Relaxed structures from a DFT study of an O vacancy near the interface of amorphous HfO2 on amorphous In3GaZn2O8

They can include metastable forms and reference structures, such as a clean host or a free molecule. Learned potentials proposed many of the starting structures, and made any amorphous part.

A reaction's end (Ga10H2Hf40In30O159Zn20, charge +2), relaxed in r2SCAN:
261
Lattice="11 0 0 0 11 0 0 0 26.6804" pbc="T T T"
O 5.21 3.359 0.048
In 1.679 9.345 0.262
O 4.275 5.84 0.419
O 5.081 0.055 0.532
Ga 0.827 4.124 0.736
O 3.422 8.349 0.733
In 9.631 1.811 0.799
O 10.504 5.445 0.902
O 0.4 7.842 1.126
Zn 4.92 1.845 1.166
O 7.015 5.461 1.332
Zn 6.929 7.52 1.475
O 7.468 9.666 1.464
Zn 5.372 4.57 1.653
O 8.89 7.369 1.655
H 7.228 2.777 1.822
H 8.85 3.375 1.796
In 9.611 9.435 1.803
O 0.637 10.29 1.899
O 0.443 2.701 1.974
O 1.893 5.075 2.025
In 4.787 9.577 1.968
In 1.791 1.026 2.095
In 3.503 6.68 2.174
Zn 7.227 0.353 2.332
In 8.821 5.211 2.318
O 6.62 2.331 2.438
Ga 0.626 6.462 2.385
O 9.204 0.561 2.494
O 3.531 2.165 2.532
O 5.317 7.698 2.745
O 3.051 10.43 2.969
Zn 3.079 3.878 3.344
O 4.58 5.109 3.33
O 1.943 7.372 3.367
O 5.737 10.792 3.531
O 10.454 5.812 3.663
In 1.423 9.301 3.728
O 10.196 9.164 3.903
Zn 4.132 0.802 3.955
In 0.135 3.457 4.008
Zn 7.603 2.37 4.155
O 7.812 5.645 4.16
O 0.736 1.274 4.263
In 9.887 0.248 4.526
In 5.751 6.576 4.587
In 9.185 7.382 4.61
O 9.247 3.302 4.709
O 7.245 8.127 4.757
O 1.912 3.993 4.858
O 7.915 0.629 5.026
In 6.596 9.928 5.336
O 3.491 1.357 5.606
O 3.806 6.944 5.62
O 6.914 3.064 5.839
Ga 7.946 4.625 5.753
O 1.806 9.401 5.778
In 1.54 0.996 6.263
In 2.647 5.319 6.293
O 6.341 5.596 6.34
O 4.702 9.712 6.307
O 10.603 0.039 6.51
O 9.869 7.883 6.504
Ga 3.305 8.488 6.501
Ga 4.251 0.374 7.006
Zn 5.43 3.521 6.997
Zn 0.234 9.144 6.963
In 7.574 1.37 7.112
O 9.074 5.18 7.117
O 7.4 10.288 7.245
O 5.525 1.535 7.532
O 1.021 5.497 7.509
O 3.852 4.33 7.597
O 0.888 2.212 7.915
In 10.681 3.941 7.878
Ga 9.171 6.898 7.861
O 2.707 0.226 7.96
O 9.14 2.359 7.995
Zn 6.229 6.072 8.162
O 2.798 8.063 8.222
In 10.294 0.561 8.572
O 7.582 7.407 8.71
O 6.344 4.114 8.832
O 0.441 9.728 8.836
Zn 1.465 6.715 9.01
In 7.018 9.511 9.094
O 10.39 6.946 9.258
Zn 2.149 1.876 9.373
Zn 5.439 1.239 9.544
O 7.341 1.274 9.645
In 2.583 9.721 9.554
O 5.003 10.315 9.597
In 4.322 4.435 9.67
O 9.01 10.012 9.73
In 8.003 3.359 9.797
O 10.014 4.221 9.848
O 3.994 2.402 9.905
O 5.255 6.437 9.852
Ga 10.466 8.768 10.239
O 2.633 5.639 10.265
O 10.414 1.197 10.517
O 1.302 8.022 10.686
O 2.299 0.407 10.754
Ga 9.797 5.904 10.816
In 6.998 6.993 11.042
In 8.508 0.544 11.241
O 1.641 2.938 11.185
O 8.014 5.22 11.21
In 3.755 7.158 11.178
O 6.644 9.018 11.174
O 9.164 7.646 11.32
O 3.527 9.128 11.602
Ga 5.152 10.072 11.575
In 10.6 3.001 11.659
Zn 0.744 0.357 11.848
O 8.489 2.657 11.803
In 3.551 1.882 11.944
O 4.068 4.062 12.071
In 2.022 4.759 12.127
O 10.785 9.671 12.068
O 5.447 0.86 12.179
O 10.867 5.216 12.193
O 5.396 6.732 12.571
In 1.331 8.339 12.788
Zn 8.059 4.175 12.945
O 8.043 10.67 13.025
In 9.123 8.782 13.103
O 10.829 1.471 13.171
O 2.586 6.582 13.18
Ga 4.983 5.07 13.281
O 2.627 0.977 13.586
O 5.216 9.838 13.664
O 6.393 4.061 13.805
O 10.707 7.487 13.872
O 1.229 3.906 13.965
O 7.73 7.65 14.049
Zn 5.886 8.032 14.004
Hf 6.37 0.412 14.216
Zn 3.393 10.342 14.344
O 9.212 4.575 14.431
Hf 10.984 5.58 14.398
Zn 9.795 0.705 14.705
Hf 1.201 2.006 14.713
O 2.243 8.752 14.678
O 4.312 5.278 15.007
O 5.206 1.917 15.093
O 8.086 0.426 15.389
Hf 3.152 6.982 15.355
O 0.503 10.937 15.389
Zn 8.298 6.696 15.569
O 10.448 2.412 15.677
O 4.909 7.969 15.68
Hf 5.827 3.885 15.783
O 1.501 5.909 15.842
O 2.482 2.367 16.238
O 5.868 10.753 16.174
O 10.011 5.945 16.271
O 3.132 10.704 16.293
O 7.493 2.795 16.381
Hf 9.268 3.848 16.445
O 6.952 5.445 16.387
Hf 1.378 9.726 16.673
Hf 4.353 1.192 16.849
O 7.66 7.942 17.04
Hf 5.835 8.934 17.204
Hf 7.808 0.914 17.319
O 2.535 7.823 17.301
O 4.664 3.41 17.358
O 10.824 8.285 17.373
O 0.162 4.111 17.603
Hf 0.66 6.412 17.664
O 9.506 10.682 17.652
Hf 2.05 3.317 17.919
O 9.266 2.081 18.235
O 8.635 4.641 18.23
O 5.965 1.276 18.317
Hf 9.062 8.807 18.325
Hf 7.086 6.02 18.351
O 5.322 7.389 18.433
O 4.51 9.906 18.532
O 7.249 10.027 18.518
O 1.317 10.657 18.48
O 3.387 1.875 18.682
O 2.209 5.186 18.731
O 0.925 2.13 19.127
Hf 10.51 0.562 19.218
Hf 3.604 8.147 19.332
Hf 5.255 3.002 19.436
Hf 10.069 3.675 19.43
O 5.989 4.826 19.366
O 10.697 5.873 19.514
O 8.365 7.19 19.485
O 1.49 7.716 19.735
O 10.025 9.481 20.001
Hf 5.933 10.713 20.031
Hf 2.531 0.664 20.086
O 6.852 2.461 20.5
Hf 1.542 5.777 20.641
O 4.552 1.05 20.736
O 9.85 1.934 20.688
O 3.632 6.609 20.667
O 2.754 9.695 20.728
O 8.756 4.512 20.751
O 5.142 9.066 20.936
O 0.667 0.18 21.004
O 0.513 3.985 21.037
O 4.297 3.698 21.143
Hf 9.316 6.363 21.132
Hf 0.732 9.072 21.174
O 7.384 10.717 21.367
O 2.331 1.92 21.718
O 0.122 6.976 21.899
Hf 7.5 3.513 21.977
Hf 0.343 2.136 22.053
O 8.031 7.633 22.071
Hf 4.404 5.498 22.193
O 6.412 5.228 22.379
O 2.279 5.631 22.547
Hf 4.173 2.157 22.641
Hf 3.938 9.139 22.573
Hf 8.237 9.549 22.617
O 1.99 8.556 22.817
O 10.253 9.402 22.783
O 4.184 0.043 23.123
O 8.842 5.399 23.105
O 8.955 2.617 23.22
O 6.218 2.378 23.255
O 4.851 7.375 23.292
O 4.076 4.066 23.641
O 0.664 0.676 23.726
O 0.501 3.257 23.784
Hf 7.214 6.65 23.753
Hf 1.369 6.874 23.813
O 7.265 8.708 24.225
O 8.651 10.931 24.213
Hf 9.795 4.192 24.463
Hf 7.579 1.697 24.61
O 3.288 1.879 24.601
Hf 10.544 10.254 24.646
O 6.14 0.223 24.915
O 10.924 5.933 24.893
O 3.738 9.208 24.859
O 5.736 5.811 25.049
O 2.828 6.285 25.069
O 0.6 8.518 25.237
Hf 4.141 0.124 25.257
Hf 1.235 1.914 25.259
O 8.094 3.508 25.438
O 8.367 6.396 25.485
Hf 3.856 4.392 25.586
Hf 4.485 7.433 25.621
Hf 7.306 9.909 26.038
O 10.873 0.585 26.176
O 10.666 3.153 26.156
Zn 7.066 4.923 26.184
O 9.308 9.186 26.204
O 2.197 3.543 26.315
Hf 10.04 7.155 26.344
O 2.405 0.372 26.538
O 7.927 0.963 26.579
O 6.032 8.357 26.556

A reaction's end (Ga10H2Hf40In30O159Zn20, charge +2), relaxed in r2SCAN:
261
Lattice="11 0 0 0 11 0 0 0 26.6804" pbc="T T T"
O 4.34 5.838 0.324
In 1.711 9.314 0.276
O 5.051 0.24 0.629
In 9.499 2.111 0.671
O 3.474 8.355 0.727
Ga 0.929 4.174 0.793
O 10.629 5.54 0.936
Zn 4.909 2.191 1.125
O 0.328 7.949 1.178
O 7.001 5.384 1.347
Zn 6.84 7.389 1.414
O 8.801 7.388 1.533
O 7.484 9.811 1.486
Zn 6.971 0.638 1.718
In 9.558 9.396 1.797
In 1.906 1.069 1.872
H 8.991 3.433 1.941
O 0.628 10.388 1.882
O 0.525 2.741 2.015
In 4.849 9.612 1.957
O 1.969 5.154 2.051
In 3.659 6.614 2.113
In 8.905 5.32 2.233
H 10.426 0.515 2.277
O 6.495 2.403 2.435
Ga 0.706 6.553 2.414
O 9.471 0.689 2.453
O 3.533 2.241 2.502
Zn 6.235 4.301 2.736
O 5.371 7.737 2.792
O 3.078 10.477 2.873
Zn 3.102 3.934 3.329
O 2.069 7.478 3.273
O 4.639 5.115 3.433
O 5.764 10.899 3.614
O 10.41 6.011 3.653
In 1.464 9.387 3.696
Zn 4.066 0.834 3.91
O 10.192 9.218 3.878
O 7.665 5.22 4.01
In 0.19 3.295 4.071
Zn 6.811 1.792 4.196
O 0.734 1.181 4.319
In 9.888 0.224 4.653
In 5.708 6.542 4.699
In 9.305 7.445 4.706
O 1.954 3.992 4.836
O 7.312 7.955 4.827
O 7.939 0.504 5.072
In 6.602 9.804 5.308
O 9.726 3.425 5.444
O 3.484 1.329 5.599
Ga 8.021 4.448 5.706
O 3.797 6.892 5.678
O 6.932 2.901 5.769
O 1.806 9.372 5.751
In 1.545 0.993 6.32
In 2.632 5.252 6.339
O 6.333 5.42 6.328
O 4.695 9.647 6.264
Ga 3.281 8.451 6.503
O 9.907 7.932 6.59
O 10.62 10.987 6.59
Ga 4.257 0.316 6.97
Zn 5.467 3.485 6.978
Zn 0.334 9.124 7.054
In 7.569 1.264 7.162
O 8.908 5.239 7.18
O 7.343 10.188 7.24
O 5.517 1.48 7.52
O 0.963 5.459 7.48
In 10.554 3.89 7.645
O 3.848 4.236 7.597
O 2.726 0.177 7.948
O 0.859 2.196 7.938
Ga 9.149 6.92 7.9
O 9.086 2.29 8.055
Zn 6.313 5.981 8.154
O 2.727 8.05 8.211
In 10.312 0.546 8.618
O 7.549 7.402 8.732
O 6.34 4.046 8.828
O 0.466 9.73 8.907
Zn 1.431 6.651 9.001
In 7.001 9.496 9.129
O 10.391 6.953 9.268
Zn 2.114 1.902 9.402
Zn 5.396 1.201 9.534
In 2.597 9.709 9.577
O 4.969 10.271 9.62
O 7.298 1.19 9.656
In 4.325 4.406 9.658
O 9.008 9.979 9.739
In 8.01 3.316 9.784
O 10.012 4.199 9.772
O 5.256 6.394 9.838
O 3.978 2.379 9.913
O 2.629 5.605 10.248
Ga 10.472 8.742 10.267
O 10.4 1.163 10.554
O 1.313 7.975 10.705
O 2.291 0.401 10.764
Ga 9.79 5.858 10.78
In 6.991 6.969 11.044
O 1.635 2.919 11.199
O 8.005 5.19 11.192
In 3.743 7.136 11.15
O 6.637 9 11.202
In 8.489 0.511 11.253
O 9.157 7.608 11.326
In 10.585 2.995 11.616
O 3.518 9.101 11.626
Ga 5.141 10.049 11.601
O 8.471 2.632 11.791
Zn 0.743 0.344 11.873
In 3.547 1.867 11.953
O 4.059 4.044 12.075
In 2.015 4.747 12.119
O 10.784 9.652 12.077
O 5.441 0.842 12.195
O 10.854 5.187 12.174
O 5.381 6.723 12.562
In 1.339 8.323 12.791
Zn 8.055 4.159 12.932
O 8.046 10.65 13.048
In 9.117 8.754 13.1
O 10.819 1.483 13.174
O 2.579 6.561 13.187
Ga 4.971 5.061 13.276
O 2.619 0.965 13.595
O 5.209 9.825 13.675
O 6.393 4.07 13.807
O 10.707 7.473 13.867
O 1.232 3.904 13.967
O 7.718 7.634 14.049
Zn 5.874 8.014 14.004
Hf 6.362 0.407 14.218
Zn 3.386 10.332 14.349
O 9.209 4.561 14.424
Hf 10.979 5.568 14.383
Zn 9.783 0.704 14.695
Hf 1.188 2.008 14.706
O 2.235 8.747 14.683
O 4.309 5.277 15.006
O 5.205 1.925 15.094
O 8.075 0.452 15.395
Hf 3.146 6.976 15.354
O 0.488 10.931 15.385
Zn 8.293 6.703 15.576
O 10.446 2.41 15.692
O 4.901 7.967 15.687
Hf 5.823 3.897 15.781
O 1.496 5.902 15.838
O 2.477 2.373 16.232
O 5.855 10.754 16.169
O 10.007 5.95 16.256
O 3.121 10.707 16.297
O 7.488 2.814 16.393
Hf 9.267 3.854 16.437
O 6.936 5.464 16.392
Hf 1.367 9.732 16.671
Hf 4.338 1.202 16.837
O 7.658 7.964 17.037
Hf 5.829 8.944 17.202
Hf 7.799 0.933 17.32
O 2.521 7.825 17.3
O 4.653 3.432 17.357
O 10.811 8.296 17.372
O 0.153 4.126 17.599
Hf 0.651 6.424 17.646
O 9.5 10.702 17.656
Hf 2.039 3.334 17.905
O 8.638 4.665 18.22
O 5.946 1.288 18.3
O 9.253 2.096 18.251
Hf 9.053 8.827 18.326
Hf 7.078 6.03 18.352
O 5.321 7.4 18.437
O 4.51 9.92 18.534
O 7.243 10.048 18.522
O 1.3 10.676 18.479
O 3.372 1.894 18.671
O 2.201 5.201 18.721
O 0.908 2.154 19.127
Hf 10.496 0.584 19.222
Hf 3.605 8.169 19.335
Hf 5.237 3.007 19.423
Hf 10.063 3.701 19.424
O 6.014 4.816 19.382
O 10.694 5.901 19.503
O 8.353 7.209 19.48
O 1.498 7.748 19.74
O 10.014 9.501 20.01
Hf 5.934 10.744 20.035
Hf 2.518 0.683 20.071
O 6.835 2.413 20.48
Hf 1.546 5.809 20.625
O 3.641 6.615 20.647
O 4.53 1.07 20.726
O 9.833 1.967 20.709
O 8.74 4.534 20.742
O 2.75 9.725 20.727
O 5.135 9.097 20.941
O 0.657 0.21 21.002
O 0.507 4.022 21.028
O 4.312 3.724 21.139
Hf 9.32 6.39 21.113
Hf 0.729 9.102 21.174
O 7.38 10.72 21.384
O 2.321 1.959 21.692
Hf 7.477 3.506 21.93
O 0.121 7.029 21.882
Hf 0.347 2.179 22.036
O 8.041 7.654 22.071
Hf 4.414 5.534 22.192
O 6.431 5.236 22.387
O 2.28 5.675 22.529
Hf 4.146 2.193 22.631
Hf 3.937 9.194 22.578
Hf 8.244 9.559 22.63
O 1.986 8.624 22.825
O 10.251 9.456 22.81
O 4.214 0.092 23.134
O 8.896 5.441 23.074
O 6.186 2.396 23.25
O 8.856 2.691 23.272
O 4.81 7.416 23.288
O 4.043 4.109 23.623
O 0.653 0.728 23.713
O 0.44 3.305 23.776
Hf 7.287 6.613 23.775
Hf 1.381 6.926 23.79
O 8.62 10.966 24.243
O 7.316 8.664 24.26
Hf 9.752 4.282 24.501
Hf 7.51 1.744 24.625
O 3.223 1.889 24.554
Hf 10.545 10.331 24.663
O 6.147 0.187 24.947
O 10.962 5.983 24.883
O 3.767 9.274 24.879
O 5.797 5.85 25.012
O 2.826 6.361 25.045
Hf 1.205 2.007 25.224
O 0.607 8.578 25.248
Hf 4.149 0.191 25.268
O 8.452 6.26 25.484
O 8.188 3.45 25.609
Hf 3.899 4.4 25.589
Hf 4.501 7.445 25.572
Hf 7.344 9.874 26.001
O 10.784 0.763 26.148
O 10.761 3.334 26.18
O 9.329 9.211 26.2
O 5.355 3.192 26.264
Zn 6.813 4.689 26.271
Hf 10.062 7.178 26.317
O 2.293 3.497 26.403
O 2.362 0.362 26.5
O 7.893 0.983 26.617
O 6.035 8.407 26.596

A reaction's end (Ga10H2Hf40In30O159Zn20, charge +2), relaxed in r2SCAN:
261
Lattice="11 0 0 0 11 0 0 0 26.6804" pbc="T T T"
In 1.739 9.216 0.226
O 4.336 5.715 0.349
O 4.932 0.092 0.515
In 9.317 1.992 0.581
O 3.48 8.257 0.729
Ga 0.908 4.139 0.753
O 10.619 5.484 0.959
Zn 5.253 1.921 1.084
O 0.374 7.882 1.161
O 7.036 5.34 1.392
Zn 6.945 7.401 1.457
O 7.503 9.723 1.49
O 8.888 7.359 1.623
In 2.144 0.937 1.779
In 9.67 9.525 1.757
H 9.109 3.399 1.873
In 4.915 9.536 1.919
O 0.762 10.339 1.866
O 0.691 2.644 2.118
O 1.955 5.034 2.062
In 3.667 6.534 2.123
Zn 7.303 0.452 2.343
H 10.945 2.037 2.305
In 8.916 5.239 2.321
O 9.323 0.7 2.409
O 3.692 2.193 2.43
Ga 0.729 6.487 2.398
O 6.642 2.406 2.489
Zn 5.998 4.221 2.511
O 5.394 7.652 2.749
O 3.178 10.425 2.927
Zn 3.139 3.812 3.336
O 2.095 7.388 3.281
O 4.641 5.081 3.493
O 5.819 10.774 3.509
O 10.531 5.888 3.698
In 1.528 9.314 3.66
O 10.249 9.219 3.846
Zn 4.244 0.84 3.895
Zn 7.665 2.404 4.124
O 7.817 5.679 4.128
In 0.2 3.616 4.256
O 0.643 1.481 4.439
In 9.945 0.277 4.523
In 9.232 7.446 4.589
O 9.256 3.429 4.704
In 5.781 6.671 4.659
O 7.303 8.166 4.814
O 2.046 4.093 4.881
O 7.984 0.673 5.007
In 6.647 9.983 5.329
O 3.507 1.357 5.535
Ga 7.985 4.67 5.744
O 3.86 7.019 5.655
O 1.833 9.435 5.73
O 6.951 3.103 5.824
In 1.559 1.01 6.284
In 2.73 5.397 6.34
O 4.751 9.757 6.305
O 6.392 5.632 6.362
O 10.617 0.019 6.538
O 9.922 7.901 6.492
Ga 3.333 8.566 6.502
Ga 4.282 0.432 6.956
Zn 5.482 3.574 6.998
Zn 0.282 9.162 6.966
In 7.606 1.42 7.096
O 9.114 5.21 7.119
O 7.435 10.343 7.242
O 5.551 1.581 7.517
O 1.06 5.517 7.51
O 3.908 4.37 7.624
O 2.753 0.252 7.937
O 0.912 2.237 7.934
In 10.713 3.97 7.91
Ga 9.2 6.933 7.85
O 9.167 2.39 8.003
Zn 6.267 6.098 8.188
O 2.802 8.102 8.207
In 10.307 0.571 8.576
O 7.612 7.448 8.702
O 6.377 4.141 8.847
O 0.479 9.747 8.851
Zn 1.482 6.741 9.019
In 7.044 9.545 9.086
O 10.409 6.968 9.259
Zn 2.166 1.913 9.387
Zn 5.454 1.26 9.522
In 2.619 9.755 9.55
O 7.357 1.289 9.649
O 5.025 10.337 9.597
In 4.359 4.456 9.695
O 9.036 10.031 9.731
In 8.027 3.372 9.803
O 4.016 2.422 9.914
O 10.034 4.246 9.866
O 5.278 6.467 9.865
Ga 10.491 8.787 10.243
O 2.655 5.655 10.268
O 10.426 1.221 10.519
O 2.316 0.435 10.75
O 1.321 8.026 10.697
Ga 9.81 5.929 10.822
In 7.015 7.025 11.06
In 8.524 0.561 11.247
O 1.654 2.957 11.195
O 8.027 5.247 11.216
In 3.763 7.181 11.184
O 6.672 9.051 11.174
O 9.182 7.67 11.324
O 3.545 9.155 11.591
Ga 5.173 10.094 11.573
In 10.612 3.02 11.674
Zn 0.759 0.374 11.845
O 8.501 2.677 11.808
In 3.567 1.898 11.953
O 4.08 4.081 12.077
In 2.033 4.779 12.131
O 10.801 9.688 12.07
O 5.462 0.877 12.191
O 10.879 5.242 12.2
O 5.402 6.755 12.578
In 1.332 8.347 12.795
Zn 8.057 4.196 12.943
O 8.063 10.691 13.036
In 9.133 8.802 13.109
O 10.827 1.479 13.17
O 2.595 6.596 13.187
Ga 4.989 5.094 13.288
O 2.626 0.986 13.585
O 5.218 9.848 13.661
O 6.396 4.08 13.81
O 10.709 7.503 13.882
O 1.222 3.913 13.963
O 7.735 7.661 14.044
Zn 5.891 8.049 14.018
Hf 6.368 0.423 14.22
Zn 3.393 10.349 14.343
O 9.214 4.583 14.43
Hf 10.981 5.592 14.402
Zn 9.782 0.713 14.702
Hf 1.191 2.012 14.71
O 2.241 8.762 14.681
O 4.309 5.289 15.012
O 5.2 1.929 15.089
O 8.076 0.437 15.398
Hf 3.147 6.99 15.363
O 0.489 10.94 15.383
Zn 8.29 6.713 15.575
O 10.439 2.417 15.68
O 4.901 7.981 15.685
Hf 5.821 3.895 15.784
O 1.494 5.914 15.847
O 2.472 2.382 16.233
O 5.852 10.755 16.169
O 10.001 5.958 16.272
O 3.116 10.712 16.292
O 7.484 2.805 16.384
Hf 9.259 3.859 16.442
O 6.945 5.456 16.39
Hf 1.363 9.732 16.668
Hf 4.334 1.204 16.837
O 7.644 7.958 17.038
Hf 5.818 8.945 17.214
Hf 7.788 0.922 17.324
O 2.522 7.829 17.301
O 4.657 3.421 17.358
O 10.81 8.294 17.372
O 0.14 4.117 17.602
Hf 0.649 6.424 17.669
O 9.486 10.688 17.653
Hf 2.019 3.321 17.917
O 8.623 4.647 18.228
O 5.931 1.274 18.297
O 9.241 2.081 18.253
Hf 9.045 8.812 18.324
Hf 7.067 6.019 18.358
O 5.309 7.383 18.434
O 4.493 9.905 18.54
O 7.232 10.039 18.532
O 1.292 10.669 18.472
O 3.356 1.88 18.67
O 2.194 5.184 18.734
O 0.887 2.137 19.128
Hf 10.482 0.563 19.224
Hf 3.593 8.146 19.341
Hf 5.224 2.99 19.425
Hf 10.049 3.681 19.432
O 6.007 4.801 19.39
O 10.677 5.872 19.511
O 8.346 7.192 19.48
O 1.473 7.712 19.727
O 10.009 9.482 19.998
Hf 5.918 10.726 20.047
Hf 2.504 0.653 20.068
O 6.821 2.376 20.469
Hf 1.526 5.782 20.644
O 4.51 1.048 20.722
O 9.815 1.94 20.714
O 3.618 6.61 20.677
O 2.722 9.687 20.722
O 8.723 4.505 20.755
O 5.112 9.065 20.932
O 0.643 0.18 21.001
O 0.488 3.994 21.04
O 4.294 3.698 21.14
Hf 9.298 6.361 21.126
Hf 0.706 9.067 21.178
O 7.343 10.686 21.411
O 2.293 1.939 21.681
Hf 7.454 3.466 21.929
O 0.101 6.989 21.886
Hf 0.326 2.143 22.044
O 8.004 7.609 22.077
Hf 4.4 5.499 22.209
O 6.418 5.192 22.401
O 2.261 5.627 22.544
Hf 4.113 2.161 22.626
Hf 3.909 9.121 22.571
Hf 8.2 9.513 22.656
O 1.961 8.558 22.819
O 10.211 9.415 22.794
O 4.128 0.031 23.092
O 8.892 5.413 23.101
O 6.144 2.346 23.223
O 8.807 2.664 23.281
O 4.821 7.357 23.298
O 4.037 4.072 23.634
O 0.633 0.675 23.711
O 0.398 3.253 23.801
Hf 7.271 6.57 23.793
Hf 1.365 6.865 23.824
O 8.597 10.928 24.242
O 7.322 8.602 24.297
Hf 9.724 4.237 24.527
Hf 7.446 1.672 24.607
O 3.214 1.867 24.555
Hf 10.514 10.275 24.654
O 6.1 0.093 24.854
O 10.946 5.923 24.927
O 3.734 9.182 24.869
O 5.794 5.787 25.033
O 2.812 6.301 25.072
Hf 4.109 0.114 25.212
Hf 1.167 1.937 25.239
O 0.573 8.518 25.234
O 8.432 6.17 25.529
O 8.189 3.355 25.642
Hf 3.921 4.277 25.612
Hf 4.495 7.364 25.596
O 10.706 0.703 26.13
Hf 7.292 9.862 26.053
O 10.736 3.24 26.237
O 9.305 9.172 26.218
O 5.412 3.121 26.275
Zn 6.861 4.673 26.286
O 2.294 0.285 26.4
O 2.274 3.414 26.413
Hf 10.032 7.138 26.366
O 7.71 0.908 26.592
O 6.023 8.337 26.628
